Relaxed point defects in CaGa2O4 (P21/c)

Each is one defect in a periodic cell, named by the atoms that it adds and removes. Nearby atoms may have rearranged, and its site needn't be the most stable one. Unless it was free, the lattice is the bulk crystal's, which may come from another functional.

Zn in place of one Ga atom (Ca16Ga31O64Zn, charge -1), relaxed in r2SCAN:
112
Lattice="7.9671 -8.8066 -0.0108 -7.9671 -8.8066 0.0108 -7.0845 0 -10.54" pbc="T T T"
O -4.926 -13.973 -10.107
O -13.421 -8.186 -10.053
O -4.992 -5.162 -10.112
O -11.212 -10.266 -9.963
O -3.249 -10.295 -9.98
O -5.448 -8.17 -9.977
O -6.072 -11.083 -9.8
O -6.087 -2.251 -9.782
Ga -1.615 -9.656 -9.409
Ga -9.564 -9.647 -9.378
Ga -12.847 -9.776 -9.276
Ga -4.881 -9.767 -9.302
Ca -7.215 -15.762 -9.164
Ga -9.086 -12.7 -9.16
Ca -7.159 -6.924 -9.181
Ga -9.096 -3.887 -9.157
Ga -5.817 -12.742 -9.075
Ca -3.572 -6.747 -9.096
Ga -5.832 -3.922 -9.071
Ca -11.51 -6.749 -8.971
O -7.477 -13.478 -8.684
O -7.488 -4.635 -8.631
O -9.442 -8.036 -8.454
O -1.495 -8.038 -8.493
O -9.105 -11.055 -8.269
O -1.15 -11.046 -8.278
O -2.307 -4.961 -8.253
O -2.308 -13.761 -8.227
O -5.486 -15.46 -7.525
O -12.319 -9.355 -7.549
O -4.352 -9.401 -7.546
O -5.474 -6.644 -7.51
O -5.154 -12.451 -7.348
O -5.149 -3.627 -7.347
O 0.822 -9.065 -7.157
O -7.122 -9.072 -7.079
Ca -3.105 -11.165 -6.836
Ga -0.845 -8.351 -6.763
Ca -3.097 -2.339 -6.824
Ca 0.569 -11.369 -6.671
Ga -8.779 -8.338 -6.725
Ca -7.38 -11.359 -6.628
Ga -5.502 -8.296 -6.635
Ga 2.424 -8.298 -6.638
Ga -1.775 -14.191 -6.497
Ga -1.767 -5.38 -6.529
Ga -5.031 -14.056 -6.407
Ga -5.023 -5.237 -6.412
O -8.547 -6.676 -5.988
O -0.579 -6.685 -6.044
O -3.402 -14.656 -5.775
O -3.385 -5.805 -5.776
O -1.184 -3.787 -5.752
O -1.187 -12.598 -5.734
O -9.683 -9.567 -5.706
O -1.738 -9.561 -5.715
O -5.961 -13.795 -4.834
O -5.32 -8.068 -4.821
O 2.579 -8.065 -4.833
O -5.925 -5.022 -4.803
O -3.705 -11.763 -4.713
O -3.695 -2.933 -4.706
O 1.45 -10.953 -4.584
O -6.517 -10.94 -4.512
Ga -2.07 -12.385 -4.114
Ga -2.06 -3.578 -4.127
Ga -5.337 -12.25 -4.012
Ga -5.333 -3.431 -4.024
Ga -9.51 -9.341 -3.895
Ga -1.569 -9.336 -3.904
Ca -7.672 -6.261 -3.865
Ca 0.313 -6.292 -3.911
Ga -6.243 -9.276 -3.798
Ga 1.709 -9.307 -3.787
Ca -3.984 -6.453 -3.686
Ca -4.012 -15.314 -3.628
O -7.904 -8.55 -3.43
O 0.038 -8.579 -3.421
O -1.917 -13.989 -3.186
O -1.915 -5.181 -3.193
O -1.605 -10.978 -3.005
O -2.731 -8.253 -2.964
O 5.255 -8.286 -2.981
O -1.577 -2.179 -3.015
O 1.982 -6.528 -2.359
O -4.801 -12.656 -2.286
O -5.937 -6.576 -2.255
O -4.752 -3.914 -2.321
O 2.343 -9.735 -2.107
O -5.599 -9.585 -2.059
O 0.411 -12.941 -1.873
O 0.387 -4.116 -1.833
Ca 4.396 -10.844 -1.592
Ga -1.244 -13.684 -1.462
Ca -3.541 -10.888 -1.543
Ga -1.263 -4.855 -1.466
Ga 2.007 -13.733 -1.378
Ca 0.166 -10.638 -1.388
Ga 1.983 -4.967 -1.398
Ca 0.121 -1.861 -1.374
Zn 2.479 -7.999 -1.19
Ga -2.194 -7.835 -1.237
Ga 5.769 -7.805 -1.249
Ga -5.472 -7.974 -1.14
O -0.915 -15.359 -0.785
O -1.036 -6.517 -0.72
O 4.185 -7.175 -0.646
O -1.617 -9.427 -0.463
O 6.348 -9.409 -0.48
O -3.833 -7.36 -0.545
O -2.153 -12.47 -0.43
O -2.155 -3.632 -0.425

Zn in place of one Ga atom (Ca16Ga31O64Zn, charge +1), loosely relaxed in r2SCAN:
112
Lattice="7.9671 -8.8066 -0.0108 -7.9671 -8.8066 0.0108 -7.0845 0 -10.54" pbc="T T T"
O -4.914 -13.908 -10.122
O -5.434 -8.186 -10.058
O -4.982 -5.18 -10.098
O -13.391 -8.189 -10.037
O -11.249 -10.322 -9.937
O -3.285 -10.348 -9.896
O -6.14 -11.031 -9.811
O -6.141 -2.266 -9.752
Ga -9.606 -9.651 -9.417
Ga -1.649 -9.633 -9.402
Ga -12.872 -9.8 -9.254
Ga -4.919 -9.777 -9.261
Ca -7.178 -6.972 -9.177
Ga -9.064 -3.841 -9.173
Ca -7.19 -15.804 -9.111
Ga -9.057 -12.702 -9.142
Ga -5.861 -12.701 -9.122
Ca -11.486 -6.666 -9.085
Ga -5.851 -3.951 -9.064
Ca -3.537 -6.693 -9.006
O -7.463 -13.523 -8.67
O -7.516 -4.684 -8.618
O -9.534 -8.021 -8.507
O -1.531 -8.026 -8.485
O -9.082 -11.029 -8.301
O -1.124 -11.017 -8.278
O -2.328 -13.67 -8.211
O -2.306 -4.906 -8.208
O -5.267 -15.453 -7.472
O -12.37 -9.448 -7.504
O -4.416 -9.392 -7.513
O -5.464 -6.625 -7.535
O -5.233 -12.377 -7.382
O -5.162 -3.638 -7.357
O -7.178 -8.92 -7.228
O 0.837 -8.942 -7.188
Ca -3.125 -11.174 -6.925
Ca -3.084 -2.405 -6.877
Ga -8.881 -8.353 -6.792
Ga -0.871 -8.338 -6.764
Ca 0.704 -11.251 -6.735
Ga -1.594 -14.044 -6.588
Ca -7.409 -11.228 -6.637
Ga -5.555 -8.254 -6.616
Ga 2.476 -8.297 -6.605
Ga -1.755 -5.359 -6.489
Ga -5.291 -13.953 -6.442
Ga -5.017 -5.233 -6.404
O -0.59 -6.692 -6.018
O -8.824 -6.733 -5.922
O -3.383 -5.824 -5.778
O -3.414 -13.917 -5.663
O -0.926 -12.563 -5.745
O -9.63 -9.627 -5.713
O -1.761 -9.586 -5.744
O -1.139 -3.776 -5.726
O -3.504 -12.591 -4.948
O -6.035 -13.958 -4.808
O -6.158 -10.81 -4.78
O 2.657 -8.043 -4.805
O -5.515 -7.91 -4.808
O -5.954 -5.015 -4.817
O -3.708 -2.983 -4.771
O 1.46 -10.917 -4.549
Ga -1.724 -12.481 -4.094
Ga -2.073 -3.564 -4.132
Ga -5.336 -3.435 -4.055
Zn -5.462 -12.315 -3.937
Ga -9.555 -9.332 -3.897
Ga -1.58 -9.307 -3.943
Ca -7.59 -6.44 -3.934
Ca 0.24 -6.329 -3.871
Ga -6.205 -9.296 -3.796
Ga 1.751 -9.275 -3.785
Ca -4.002 -6.39 -3.659
Ca -4.04 -15.105 -3.591
O 0.048 -8.646 -3.375
O -7.904 -8.706 -3.324
O -1.737 -14.067 -3.178
O -1.9 -5.162 -3.191
O -1.785 -10.976 -3.094
O -2.7 -8.175 -3.044
O 5.275 -8.142 -3.044
O -1.66 -2.161 -3
O -4.65 -12.862 -2.296
O -4.76 -3.914 -2.349
O -5.996 -6.58 -2.23
O 1.965 -6.604 -2.249
O -5.562 -9.616 -2.06
O 2.393 -9.602 -2.057
O 0.411 -12.874 -1.816
O 0.422 -4.096 -1.834
Ca -3.589 -11.004 -1.486
Ca 4.395 -10.927 -1.52
Ga -1.232 -4.865 -1.472
Ga -1.185 -13.728 -1.413
Ga 1.998 -13.721 -1.397
Ca 0.095 -10.615 -1.393
Ga 2.002 -4.943 -1.373
Ca 0.084 -1.818 -1.376
Ga -2.204 -7.825 -1.29
Ga 5.769 -7.827 -1.283
Ga -5.479 -7.992 -1.15
Ga 2.498 -7.981 -1.148
O -1 -6.542 -0.754
O -0.98 -15.391 -0.681
O -3.839 -7.312 -0.634
O 4.136 -7.332 -0.592
O -1.687 -9.437 -0.517
O 6.266 -9.444 -0.502
O -2.119 -12.5 -0.417
O -2.152 -3.663 -0.431

Zn in place of one Ga atom (Ca16Ga31O64Zn, charge +3), loosely relaxed in r2SCAN:
112
Lattice="7.9671 -8.8066 -0.0108 -7.9671 -8.8066 0.0108 -7.0845 0 -10.54" pbc="T T T"
O -4.978 -13.982 -10.145
O -5.475 -8.238 -10.065
O -13.753 -8.148 -10.106
O -5.087 -5.214 -10.028
O -3.266 -10.49 -9.903
O -6.145 -11.045 -9.81
O -6.166 -2.337 -9.733
Ga -1.687 -9.599 -9.55
Ca -7.429 -15.609 -9.342
Ga -4.889 -9.819 -9.285
Ga -9.078 -12.662 -9.215
Ga -9.911 -9.507 -9.234
Ca -7.154 -6.989 -9.181
Ga -9.041 -3.713 -9.225
Ga -5.806 -12.703 -9.133
Ca -11.357 -6.574 -9.128
Ga -5.554 -0.763 -8.983
Ca -3.56 -6.82 -8.919
Ga -5.866 -3.967 -8.945
O -7.454 -13.398 -8.65
O -11.705 -9.676 -8.601
O -1.433 -8.04 -8.572
O -9.349 -7.903 -8.473
O -9.271 -11.031 -8.352
O -7.604 -4.633 -8.388
O -2.302 -13.547 -8.256
O -1.035 -10.888 -8.339
O -2.166 -5.082 -8.33
O -4.247 -9.255 -7.617
O -5.118 -12.262 -7.453
O 1.172 -9.055 -7.522
O -5.489 -6.628 -7.506
O -4.965 -15.268 -7.328
O -5.119 -3.642 -7.284
O -7.078 -9.088 -7.167
Ca -2.996 -11.084 -7.012
Ga -0.715 -8.5 -6.967
Ga -9.124 -5.251 -6.885
Ca -3.116 -2.347 -6.861
O -3.697 -15.84 -6.754
Ga -8.72 -8.337 -6.758
Ca -7.433 -11.339 -6.736
Ca 0.638 -11.316 -6.597
Ga -5.495 -8.291 -6.637
Ga -1.594 -5.49 -6.605
Ga -4.887 -5.281 -6.393
Zn 1.77 -7.636 -6.327
O -0.246 -6.833 -6.25
Ga -4.724 -13.52 -6.211
O -8.404 -6.668 -6.058
O -3.229 -14.777 -5.925
O -3.231 -6.026 -5.918
O -1.083 -12.585 -5.795
O -1.409 -9.656 -5.751
O -9.686 -9.56 -5.788
O -1.072 -3.919 -5.782
O -3.804 -12.238 -5.013
O -5.872 -13.905 -4.807
O -5.343 -8.129 -4.821
O -5.799 -5.101 -4.792
O -3.637 -3.089 -4.778
O -6.484 -10.976 -4.578
O 1.537 -10.968 -4.551
O 2.281 -7.918 -4.583
Ga -2.085 -12.499 -4.255
Ga -1.994 -3.686 -4.184
Ga -9.543 -9.404 -3.958
Ga -5.266 -3.487 -4.031
Ga -5.46 -12.305 -3.919
Ga -1.557 -9.373 -3.919
Ca -7.632 -6.294 -3.902
Ga -6.309 -9.311 -3.806
Ca 0.421 -6.404 -3.778
Ca -4.028 -15.376 -3.698
Ga 1.665 -9.373 -3.676
Ca -3.987 -6.53 -3.748
O -7.966 -8.559 -3.497
O -1.988 -14.063 -3.29
O -1.849 -11.055 -3.15
O -1.915 -5.296 -3.239
O -0.019 -8.747 -3.13
O 5.163 -8.363 -3.054
O -1.562 -2.25 -3.096
O -2.786 -8.352 -2.99
O -4.772 -3.926 -2.298
O -4.81 -12.651 -2.243
O -5.948 -6.609 -2.249
O 2.162 -6.609 -2.152
O -5.725 -9.667 -2.043
O 2.388 -9.698 -2.002
O 0.417 -4.343 -2
O 0.333 -12.957 -1.929
Ga -1.345 -13.673 -1.576
Ca 4.43 -10.938 -1.598
Ca -3.591 -10.832 -1.62
Ga -1.266 -4.988 -1.525
Ga 1.935 -13.741 -1.426
Ga 5.766 -7.916 -1.365
Ca 0.062 -2.032 -1.378
Ca -0.055 -10.688 -1.301
Ga 2.01 -4.97 -1.303
Ga -2.316 -7.95 -1.236
Ga 2.541 -8.084 -1.11
Ga -5.677 -8.041 -1.122
O -1.093 -15.349 -0.886
O -1.19 -6.616 -0.676
O 6.332 -9.507 -0.593
O -2.189 -12.449 -0.493
O -3.978 -7.717 -0.463
O -1.96 -3.628 -0.495
O -2.001 -9.59 -0.384
O 4.199 -7.668 -0.412

Zn in place of one Ga atom (Ca16Ga31O64Zn, atomic moments summing to 0.9 μB), loosely relaxed in r2SCAN:
112
Lattice="7.9671 -8.8066 -0.0108 -7.9671 -8.8066 0.0108 -7.0845 0 -10.54" pbc="T T T"
O -4.896 -13.929 -10.122
O -13.418 -8.18 -10.056
O -5.462 -8.191 -10.053
O -4.929 -5.161 -10.092
O -11.241 -10.292 -9.959
O -3.276 -10.325 -9.916
O -6.112 -11.059 -9.804
O -6.11 -2.255 -9.777
Ga -9.597 -9.648 -9.41
Ga -1.635 -9.638 -9.402
Ga -12.866 -9.777 -9.269
Ga -4.915 -9.781 -9.264
Ga -9.062 -12.692 -9.155
Ca -7.214 -6.963 -9.163
Ga -9.064 -3.864 -9.176
Ca -7.205 -15.776 -9.109
Ga -5.829 -12.73 -9.1
Ga -5.829 -3.934 -9.08
Ca -11.498 -6.694 -9.034
Ca -3.549 -6.718 -8.978
O -7.465 -13.493 -8.681
O -7.484 -4.675 -8.682
O -9.503 -8.03 -8.489
O -1.514 -8.034 -8.476
O -9.102 -11.033 -8.287
O -1.114 -11.03 -8.291
O -2.296 -13.711 -8.23
O -2.292 -4.929 -8.233
O -5.373 -15.44 -7.514
O -12.348 -9.394 -7.531
O -4.382 -9.364 -7.531
O -5.503 -6.633 -7.533
O -5.173 -12.408 -7.38
O -5.163 -3.626 -7.354
O -7.154 -9.016 -7.215
O 0.835 -8.987 -7.165
Ca -3.106 -11.174 -6.933
Ca -3.09 -2.363 -6.859
Ga -8.828 -8.362 -6.775
Ga -0.86 -8.349 -6.753
Ca 0.637 -11.293 -6.685
Ca -7.375 -11.326 -6.65
Ga -5.563 -8.271 -6.628
Ga 2.459 -8.27 -6.626
Ga -1.689 -14.128 -6.54
Ga -1.761 -5.367 -6.506
Ga -5.1 -13.986 -6.399
Ga -5.031 -5.233 -6.423
O -8.608 -6.712 -6.008
O -0.601 -6.696 -6.016
O -3.396 -5.865 -5.831
O -3.368 -14.361 -5.729
O -1.002 -12.614 -5.726
O -9.676 -9.577 -5.701
O -1.732 -9.602 -5.728
O -1.163 -3.78 -5.744
O -3.623 -12.165 -4.877
O -6.006 -13.927 -4.828
O -5.473 -7.96 -4.82
O 2.644 -8.047 -4.82
O -5.911 -5.012 -4.807
O -3.689 -2.982 -4.758
O -6.413 -10.846 -4.668
O 1.476 -10.918 -4.545
Ga -1.921 -12.45 -4.13
Ga -2.046 -3.55 -4.128
Zn -5.415 -12.276 -3.969
Ga -5.318 -3.426 -4.041
Ga -9.557 -9.3 -3.89
Ga -1.559 -9.329 -3.922
Ca -7.616 -6.333 -3.93
Ca 0.286 -6.297 -3.901
Ga -6.268 -9.274 -3.796
Ga 1.747 -9.268 -3.788
Ca -3.991 -6.424 -3.702
Ca -4.04 -15.121 -3.621
O 0.056 -8.609 -3.399
O -7.936 -8.594 -3.334
O -1.818 -14.032 -3.18
O -1.898 -5.159 -3.198
O -1.706 -10.981 -3.049
O -2.707 -8.205 -3.028
O 5.229 -8.177 -3.006
O -1.634 -2.142 -3.006
O -4.657 -12.831 -2.28
O -5.957 -6.57 -2.251
O -4.766 -3.877 -2.326
O 1.971 -6.597 -2.239
O -5.592 -9.6 -2.07
O 2.376 -9.599 -2.054
O 0.412 -12.915 -1.828
O 0.417 -4.107 -1.808
Ca -3.586 -10.977 -1.514
Ca 4.409 -10.897 -1.527
Ga -1.238 -4.869 -1.469
Ga -1.217 -13.703 -1.439
Ga 2.01 -13.724 -1.391
Ca 0.1 -10.655 -1.385
Ga 2.015 -4.934 -1.369
Ca 0.106 -1.829 -1.382
Ga -2.205 -7.834 -1.28
Ga 5.758 -7.822 -1.264
Ga -5.479 -7.982 -1.154
Ga 2.486 -7.98 -1.138
O -1.011 -15.361 -0.684
O -1.014 -6.543 -0.749
O -3.837 -7.346 -0.594
O -1.655 -9.43 -0.498
O 6.293 -9.436 -0.495
O 4.126 -7.364 -0.549
O -2.112 -12.46 -0.426
O -2.164 -3.661 -0.44

Zn in place of one Ga atom (Ca16Ga31O64Zn, charge +2, atomic moments summing to 0.9 μB), loosely relaxed in r2SCAN:
112
Lattice="7.9671 -8.8066 -0.0108 -7.9671 -8.8066 0.0108 -7.0845 0 -10.54" pbc="T T T"
O -5.044 -13.992 -10.14
O -13.797 -8.209 -10.141
O -5.419 -8.204 -10.059
O -5.081 -5.198 -10.064
O -6.073 -11.024 -9.887
O -3.203 -10.411 -9.909
O -6.142 -2.356 -9.771
Ga -1.573 -9.646 -9.479
Ga -4.842 -9.802 -9.305
Ga -9.967 -9.45 -9.26
Ca -7.227 -15.48 -9.196
Ga -9.136 -12.627 -9.229
Ca -7.171 -7.02 -9.206
Ga -9.083 -3.803 -9.232
Ga -5.81 -12.664 -9.125
Ca -11.504 -6.657 -8.973
Ga -5.902 -3.99 -8.963
Ga -5.576 -0.792 -8.994
Ca -3.541 -6.81 -8.949
O -7.499 -13.241 -8.619
O -1.321 -8.057 -8.555
O -11.751 -9.549 -8.49
O -9.349 -7.884 -8.481
O -9.358 -10.989 -8.388
O -7.619 -4.709 -8.438
O -1.018 -10.993 -8.321
O -2.222 -5.041 -8.332
O -2.325 -13.621 -8.22
O -5.38 -15.159 -7.588
O -4.256 -9.271 -7.609
O -5.511 -6.632 -7.533
O -5.124 -12.25 -7.442
O 1.243 -9.118 -7.45
O -5.178 -3.634 -7.294
O -7.11 -9.076 -7.191
Ca -3.028 -11.137 -6.974
Ga -0.592 -8.414 -6.906
Ga -9.107 -5.269 -6.866
Ca -7.482 -11.322 -6.751
Ga -8.763 -8.325 -6.753
Ca -3.129 -2.35 -6.845
Ga -5.52 -8.299 -6.663
Ga -1.677 -5.456 -6.595
Ca 0.616 -11.288 -6.548
Zn 2.387 -7.854 -6.464
Ga -4.972 -13.778 -6.428
Ga -4.969 -5.275 -6.403
O -3.228 -16.148 -6.314
O -0.401 -6.753 -6.153
O -8.375 -6.679 -6.031
O -3.178 -14.859 -5.929
O -3.316 -5.965 -5.914
O -1.044 -12.617 -5.766
O -9.629 -9.616 -5.762
O -1.34 -9.645 -5.763
O -1.177 -3.846 -5.818
O -3.763 -12.31 -5.059
O -5.891 -13.922 -4.839
O -5.335 -8.138 -4.845
O -5.837 -5.09 -4.778
O -3.676 -3.018 -4.738
O -6.45 -10.982 -4.611
O 2.305 -7.941 -4.617
O 1.503 -10.975 -4.494
Ga -2.092 -12.538 -4.253
Ga -2.026 -3.645 -4.181
Ga -5.372 -12.321 -4.041
Ga -5.286 -3.487 -4.003
Ga -9.53 -9.379 -3.935
Ga -1.549 -9.379 -3.935
Ca 0.406 -6.447 -3.919
Ca -7.642 -6.302 -3.873
Ga -6.279 -9.33 -3.819
Ca -3.993 -6.529 -3.773
Ga 1.68 -9.36 -3.67
Ca -4.057 -15.323 -3.626
O -7.927 -8.579 -3.466
O -1.978 -14.086 -3.255
O -1.934 -5.269 -3.264
O -1.856 -11.064 -3.169
O -0.015 -8.774 -3.116
O -1.572 -2.228 -3.079
O -2.784 -8.346 -3.001
O 5.223 -8.296 -3.032
O -4.808 -12.694 -2.318
O -4.779 -3.914 -2.274
O -5.913 -6.614 -2.238
O 2.05 -6.595 -2.194
O -5.679 -9.668 -2.057
O 0.336 -12.963 -1.952
O 2.445 -9.642 -2.006
O 0.379 -4.263 -1.955
Ca -3.593 -10.874 -1.654
Ca 4.44 -10.912 -1.585
Ga -1.327 -13.698 -1.545
Ga -1.279 -4.985 -1.547
Ga 1.933 -13.741 -1.417
Ca 0.071 -1.99 -1.401
Ca -0.075 -10.7 -1.338
Ga 5.801 -7.868 -1.308
Ga 1.973 -4.947 -1.343
Ga -2.35 -7.944 -1.236
Ga -5.67 -8.052 -1.113
Ga 2.545 -8.019 -1.128
O -1.013 -15.338 -0.803
O -1.198 -6.622 -0.71
O 6.308 -9.504 -0.592
O -2.194 -12.446 -0.514
O 4.187 -7.415 -0.531
O -2.023 -3.661 -0.493
O -2.032 -9.592 -0.399
O -3.988 -7.75 -0.379
